Relaxed structures: I4/mcm CuAl2(110) on P63mc CdS(0001)A

3 cells of CuAl2(110) on 4 of CdS(0001)A, with [1-1-3] along [11-20]; the film is strained by +0.0% and −2.0% in the plane and +0.9% along its normal. The learned potential PET-MAD placed the film on the substrate, for up to three pairs of terminations. DFT then relaxed up to 6 Å on each side of the interface, with the rest of the substrate held and the rest of the film rigid, and the same atoms of each slab alone.

The interface (36 Al, 28 Cd, 18 Cu and 28 S atoms), relaxed in r2SCAN+rVV10:
110
Lattice="8.2985 0 0 -4.1492 7.1867 0 0 0 48" pbc="T T F"
S 2.058 1.144 6.514
S -0.062 4.819 6.517
S 4.183 4.824 6.518
Cd 0.375 2.621 7.499
Cd 3.745 2.622 7.495
Cd 2.059 5.546 7.494
Cd -2.087 5.992 7.476
S -0.014 2.397 9.989
S 4.146 2.396 9.986
S -2.083 5.993 10.04
S 2.067 5.999 9.985
Cd 2.066 1.191 10.822
Cd 6.214 1.201 10.821
Cd -0.017 4.802 10.821
Cd 4.15 4.799 10.821
S 2.075 1.198 13.363
S 6.224 1.198 13.363
S 0 4.791 13.363
S 4.149 4.791 13.363
Cd 0 2.396 14.202
Cd 4.149 2.396 14.202
Cd -2.075 5.989 14.202
Cd 2.075 5.989 14.202
S 0 2.396 16.743
S 4.149 2.396 16.743
S -2.075 5.989 16.743
S 2.075 5.989 16.743
Cd 2.075 1.198 17.583
Cd 6.224 1.198 17.583
Cd 0 4.791 17.583
Cd 4.149 4.791 17.583
S 2.075 1.198 20.123
S 6.224 1.198 20.123
S 0 4.791 20.123
S 4.149 4.791 20.123
Cd 0 2.396 20.963
Cd 4.149 2.396 20.963
Cd -2.075 5.989 20.963
Cd 2.075 5.989 20.963
S 0 2.396 23.504
S 4.149 2.396 23.504
S -2.075 5.989 23.504
S 2.075 5.989 23.504
Cd 2.096 1.184 24.294
Cd 6.2 1.186 24.324
Cd -0.002 4.82 24.302
Cd 4.147 4.792 24.387
S 2.173 1.127 26.815
S -0.023 4.904 26.826
S 6.186 1.179 26.858
S 4.108 4.772 26.926
Cd 0.031 2.408 27.161
Cd 4.159 2.41 27.925
Cd -2.13 5.968 27.911
Cd 2.085 5.995 27.924
S 0.759 2.799 29.686
Al 2.715 1.859 30.398
Al 0.859 4.99 30.381
Al 5.318 2.209 30.477
Al -1.83 4.621 30.516
Al -3.146 6.874 30.511
Al 2.448 7.08 30.477
Al -0.292 2.225 31.767
Al 3.899 4.627 31.781
Al -0.265 7.025 31.876
Cu 1.778 1.01 32.621
Cu 3.844 2.245 32.61
Cu -0.308 4.61 32.633
Cu 1.794 5.779 32.594
Cu 3.832 7.043 32.646
Cu 5.946 3.374 32.663
Al 5.901 1.008 33.431
Al 1.784 3.419 33.365
Al -2.377 5.799 33.385
Al 0.381 1.045 34.79
Al 3.194 0.978 34.762
Al -0.97 3.382 34.794
Al 4.497 3.452 34.775
Al 3.178 5.756 34.766
Al 0.364 5.854 34.768
Al 5.936 1.014 36.128
Al 1.787 3.41 36.128
Al -2.362 5.805 36.128
Cu 1.787 1.015 36.918
Cu 3.862 2.213 36.918
Cu 5.936 3.411 36.918
Cu -0.287 4.609 36.918
Cu 1.787 5.806 36.918
Cu 3.862 7.004 36.918
Al -0.287 2.213 37.691
Al 3.862 4.609 37.691
Al -0.287 7.004 37.691
Al 2.464 2.233 39.024
Al 5.254 2.19 39.024
Al -1.685 4.628 39.024
Al 1.105 4.586 39.024
Al -3.045 6.981 39.024
Al 2.464 7.024 39.024
Al -0.29 2.209 40.413
Al 3.859 4.604 40.413
Al -0.29 7 40.413
Cu 1.786 1.011 41.142
Cu 3.859 2.209 41.142
Cu 5.935 3.407 41.142
Cu -0.29 4.605 41.142
Cu 1.786 5.802 41.142
Cu 3.859 7 41.142
Al 5.933 1.012 41.599
Al 1.784 3.407 41.599
Al -2.366 5.803 41.599

The strained slab of I4/mcm CuAl2(110) alone (36 Al and 18 Cu atoms), relaxed in r2SCAN+rVV10:
54
Lattice="8.2985 0 0 -4.1492 7.1867 0 0 0 25.6" pbc="T T F"
Al 2.463 2.247 7.221
Al 5.266 2.208 7.221
Al -1.686 4.643 7.221
Al 1.117 4.603 7.221
Al -3.033 6.999 7.221
Al 2.463 7.038 7.221
Al -0.284 2.228 8.412
Al 3.865 4.623 8.412
Al -0.284 7.019 8.412
Cu 1.79 1.03 9.389
Cu 3.865 2.228 9.392
Cu 5.94 3.425 9.389
Cu -0.284 4.624 9.392
Cu 1.79 5.821 9.389
Cu 3.865 7.019 9.392
Al 5.939 1.03 10.074
Al 1.79 3.425 10.074
Al -2.359 5.821 10.074
Al 3.21 0.991 11.524
Al 0.375 1.069 11.525
Al -0.939 3.386 11.524
Al 4.524 3.464 11.525
Al 3.21 5.782 11.524
Al 0.375 5.86 11.525
Al 5.943 1.029 12.86
Al 1.794 3.424 12.86
Al -2.355 5.82 12.86
Cu 1.794 1.03 13.65
Cu 5.943 3.425 13.65
Cu 1.794 5.821 13.65
Cu 3.869 2.228 13.65
Cu -0.281 4.623 13.65
Cu 3.869 7.019 13.65
Al -0.28 2.228 14.424
Al 3.869 4.623 14.424
Al -0.281 7.019 14.424
Al 2.471 2.248 15.757
Al 5.261 2.205 15.756
Al -1.678 4.643 15.757
Al 1.111 4.601 15.756
Al -3.038 6.996 15.756
Al 2.471 7.039 15.757
Al -0.283 2.224 17.145
Al 3.866 4.619 17.145
Al -0.283 7.015 17.145
Cu 1.793 1.026 17.875
Cu 3.866 2.224 17.875
Cu 5.942 3.422 17.875
Cu -0.283 4.62 17.875
Cu 1.793 5.817 17.875
Cu 3.866 7.015 17.875
Al 5.94 1.027 18.331
Al 1.79 3.422 18.331
Al -2.359 5.818 18.331

The interface (36 Al, 28 Cd, 18 Cu and 28 S atoms), relaxed in r2SCAN+rVV10:
110
Lattice="8.2985 0 0 -4.1492 7.1867 0 0 0 48" pbc="T T F"
S 2.058 1.144 6.651
S -0.062 4.819 6.653
S 4.183 4.824 6.655
Cd 0.375 2.621 7.635
Cd 3.745 2.622 7.631
Cd 2.059 5.546 7.63
Cd -2.087 5.992 7.612
S -0.014 2.397 10.125
S 4.146 2.396 10.123
S 2.067 5.999 10.121
S -2.083 5.993 10.176
Cd 2.066 1.191 10.958
Cd 6.214 1.201 10.958
Cd -0.017 4.802 10.958
Cd 4.15 4.799 10.957
S 2.075 1.198 13.499
S 6.224 1.198 13.499
S 0 4.791 13.499
S 4.149 4.791 13.499
Cd 0 2.396 14.339
Cd 4.149 2.396 14.339
Cd -2.075 5.989 14.339
Cd 2.075 5.989 14.339
S 0 2.396 16.879
S 4.149 2.396 16.879
S -2.075 5.989 16.879
S 2.075 5.989 16.879
Cd 2.075 1.198 17.719
Cd 6.224 1.198 17.719
Cd 0 4.791 17.719
Cd 4.149 4.791 17.719
S 2.075 1.198 20.26
S 6.224 1.198 20.26
S 0 4.791 20.26
S 4.149 4.791 20.26
Cd 0 2.396 21.099
Cd 4.149 2.396 21.099
Cd -2.075 5.989 21.099
Cd 2.075 5.989 21.099
S 0 2.396 23.64
S 4.149 2.396 23.64
S -2.075 5.989 23.64
S 2.075 5.989 23.64
Cd 2.111 1.175 24.376
Cd 6.191 1.177 24.47
Cd 4.157 4.799 24.539
Cd 0.001 4.854 24.468
S 2.159 1.091 26.859
Cd 0.101 2.487 26.936
S 3.991 4.637 27.036
S -0.215 4.937 26.962
S 6.19 1.044 27.168
Cd -2.505 6.035 28.11
Cd 4.036 2.286 28.231
Cd 1.911 5.628 28.269
Al 6.678 1.199 29.512
S 0.327 2.317 29.55
Al -0.986 6.304 30.332
Al 3.112 3.912 30.437
Cu 0.997 0.288 30.61
Cu 5.169 2.671 30.74
Cu 3.066 6.312 30.718
Cu 3.113 1.496 30.811
Cu -1.031 3.833 30.755
Cu 1.028 5.115 30.836
Al 5.181 5.081 31.528
Al 5.22 0.344 31.612
Al 1.078 2.716 31.772
Al 2.401 0.257 32.873
Al 7.93 0.316 32.882
Al 6.564 2.638 32.91
Al 3.797 2.738 32.936
Al -0.396 5.105 32.906
Al 2.448 5.07 32.94
Al 5.164 5.075 34.214
Al 5.196 0.3 34.3
Al 1.016 2.67 34.42
Cu 1.042 0.262 35.041
Cu 3.114 1.473 35.039
Cu 1.025 5.09 35.042
Cu 5.173 2.692 35.065
Cu -1.062 3.898 35.056
Cu 3.104 6.277 35.062
Al 7.246 1.481 35.872
Al 3.097 3.877 35.872
Al -1.052 6.272 35.872
Al 4.499 1.443 37.197
Al 1.685 1.524 37.195
Al 0.35 3.839 37.197
Al 5.834 3.92 37.195
Al 4.499 6.235 37.197
Al 1.685 6.315 37.195
Al 7.236 1.483 38.586
Al 3.087 3.879 38.586
Al -1.062 6.275 38.586
Cu 1.015 0.287 39.31
Cu 3.09 1.484 39.309
Cu 5.164 2.682 39.31
Cu -1.059 3.88 39.309
Cu 1.015 5.078 39.31
Cu 3.09 6.276 39.309
Al 5.163 0.285 40.22
Al 1.014 2.68 40.22
Al 5.163 5.076 40.22
Al 2.408 0.268 41.465
Al 7.921 0.301 41.465
Al 3.772 2.697 41.465
Al 6.557 2.663 41.465
Al -0.378 5.092 41.465
Al 2.408 5.059 41.465

The strained slab of I4/mcm CuAl2(110) alone (36 Al and 18 Cu atoms), relaxed in r2SCAN+rVV10:
54
Lattice="8.2985 0 0 -4.1492 7.1867 0 0 0 25.6" pbc="T T F"
Al 7.256 1.491 7.06
Al 3.106 3.886 7.06
Al -1.043 6.282 7.06
Cu 1.032 0.293 7.639
Cu 3.106 1.491 7.63
Cu 5.181 2.688 7.639
Cu -1.043 3.886 7.63
Cu 1.032 5.084 7.639
Cu 3.106 6.282 7.63
Al 5.181 0.293 8.402
Al 1.032 2.688 8.402
Al 5.181 5.084 8.402
Al 2.425 0.263 9.766
Al 7.939 0.323 9.766
Al 3.789 2.719 9.767
Al 6.574 2.659 9.766
Al -0.36 5.114 9.767
Al 2.425 5.054 9.766
Al 5.183 0.293 11.157
Al 1.034 2.689 11.157
Al 5.183 5.085 11.157
Cu 1.034 0.293 11.924
Cu 3.108 1.491 11.92
Cu 5.183 2.688 11.924
Cu -1.041 3.887 11.92
Cu 1.034 5.084 11.924
Cu 3.108 6.282 11.92
Al 7.258 1.491 12.736
Al 3.109 3.886 12.736
Al -1.04 6.282 12.736
Al 1.697 1.534 14.059
Al 4.511 1.453 14.062
Al 0.362 3.849 14.062
Al 5.847 3.929 14.059
Al 4.511 6.244 14.062
Al 1.697 6.325 14.059
Al 7.248 1.493 15.451
Al 3.099 3.889 15.451
Al -1.05 6.284 15.451
Cu 1.027 0.296 16.175
Cu 3.102 1.494 16.174
Cu 5.177 2.692 16.175
Cu -1.047 3.89 16.174
Cu 1.027 5.088 16.175
Cu 3.102 6.285 16.174
Al 5.175 0.294 17.085
Al 1.026 2.69 17.085
Al 5.175 5.085 17.085
Al 2.42 0.277 18.329
Al 7.933 0.311 18.33
Al 3.784 2.706 18.33
Al 6.569 2.673 18.329
Al -0.365 5.102 18.33
Al 2.42 5.068 18.329

The interface (36 Al, 28 Cd, 18 Cu and 28 S atoms), relaxed in r2SCAN+rVV10:
110
Lattice="8.2985 0 0 -4.1492 7.1867 0 0 0 50.4" pbc="T T F"
Cd -0.046 2.396 7.611
S 4.141 4.8 8.557
S 1.917 1.288 8.91
S 6.326 1.283 8.902
S -0.015 4.651 8.902
Cd 4.116 2.537 9.573
Cd 2.183 5.931 9.575
Cd -2.21 5.95 9.583
Cd -0.032 2.422 10.311
S 4.149 2.393 12.183
S -2.072 5.99 12.189
S 2.071 5.99 12.186
S 0.004 2.391 12.683
Cd 2.075 1.198 13.107
Cd 6.224 1.198 13.107
Cd 0 4.791 13.107
Cd 4.149 4.791 13.107
S 2.075 1.198 15.647
S 6.224 1.198 15.647
S 0 4.791 15.647
S 4.149 4.791 15.647
Cd 0 2.396 16.487
Cd 4.149 2.396 16.487
Cd -2.075 5.989 16.487
Cd 2.075 5.989 16.487
S 0 2.396 19.028
S 4.149 2.396 19.028
S -2.075 5.989 19.028
S 2.075 5.989 19.028
Cd 2.075 1.198 19.867
Cd 6.224 1.198 19.867
Cd 0 4.791 19.867
Cd 4.149 4.791 19.867
S 2.075 1.198 22.408
S 6.224 1.198 22.408
S 0 4.791 22.408
S 4.149 4.791 22.408
Cd 0 2.396 23.248
Cd 4.149 2.396 23.248
Cd -2.075 5.989 23.248
Cd 2.075 5.989 23.248
S 2.056 6.23 25.745
S 0.033 2.37 25.794
S 4.093 2.463 25.789
S -2.042 5.827 25.776
Cd 2.095 1.064 26.435
Cd 0.168 4.789 26.534
Cd 4.009 4.886 26.561
Cd 6.18 1.398 26.762
S 2.286 0.72 28.985
S 0.51 4.657 29.052
S 3.922 5.027 29.068
S 6.194 1.553 29.317
Cd -1.884 5.233 29.727
Cd 0.384 2.227 29.832
Cd 3.818 2.567 29.852
Al 2.14 5.064 30.921
Al 2.104 0.252 31.569
Al 6.281 2.588 31.568
Cu 6.276 0.133 32.135
Cu 2.102 2.696 32.107
Cu 4.186 3.789 32.23
Cu 0.053 6.19 32.183
Cu 0.047 1.417 32.312
Cu -2.03 5.007 32.289
Al 4.189 1.389 32.931
Al 4.143 6.174 32.934
Al 0.098 3.85 32.961
Al 1.456 1.41 34.348
Al 6.931 1.46 34.334
Al 2.782 3.852 34.319
Al 1.429 6.19 34.335
Al 5.593 3.778 34.357
Al -1.377 6.248 34.355
Al 4.185 1.421 35.677
Al 0.033 3.817 35.74
Al 4.181 6.221 35.711
Cu 6.259 0.23 36.489
Cu 0.036 1.426 36.512
Cu 2.112 2.623 36.481
Cu 4.183 3.816 36.481
Cu -2.042 5.021 36.51
Cu 0.032 6.222 36.491
Al 2.109 0.228 37.309
Al 6.258 2.624 37.309
Al 2.109 5.019 37.309
Al 7.66 0.19 38.635
Al 4.846 0.271 38.633
Al 3.511 2.586 38.635
Al 0.697 2.667 38.633
Al -0.639 4.982 38.635
Al 4.846 5.062 38.633
Al 2.099 0.23 40.024
Al 6.248 2.626 40.024
Al 2.099 5.021 40.024
Cu 6.251 0.231 40.747
Cu 0.027 1.429 40.748
Cu 2.102 2.627 40.747
Cu 4.176 3.825 40.748
Cu -2.047 5.022 40.747
Cu 0.027 6.22 40.748
Al 4.175 1.427 41.658
Al 0.025 3.823 41.658
Al 4.175 6.218 41.658
Al 1.42 1.41 42.902
Al 6.933 1.444 42.903
Al 2.783 3.839 42.903
Al 5.569 3.806 42.902
Al -1.366 6.235 42.903
Al 1.42 6.201 42.902
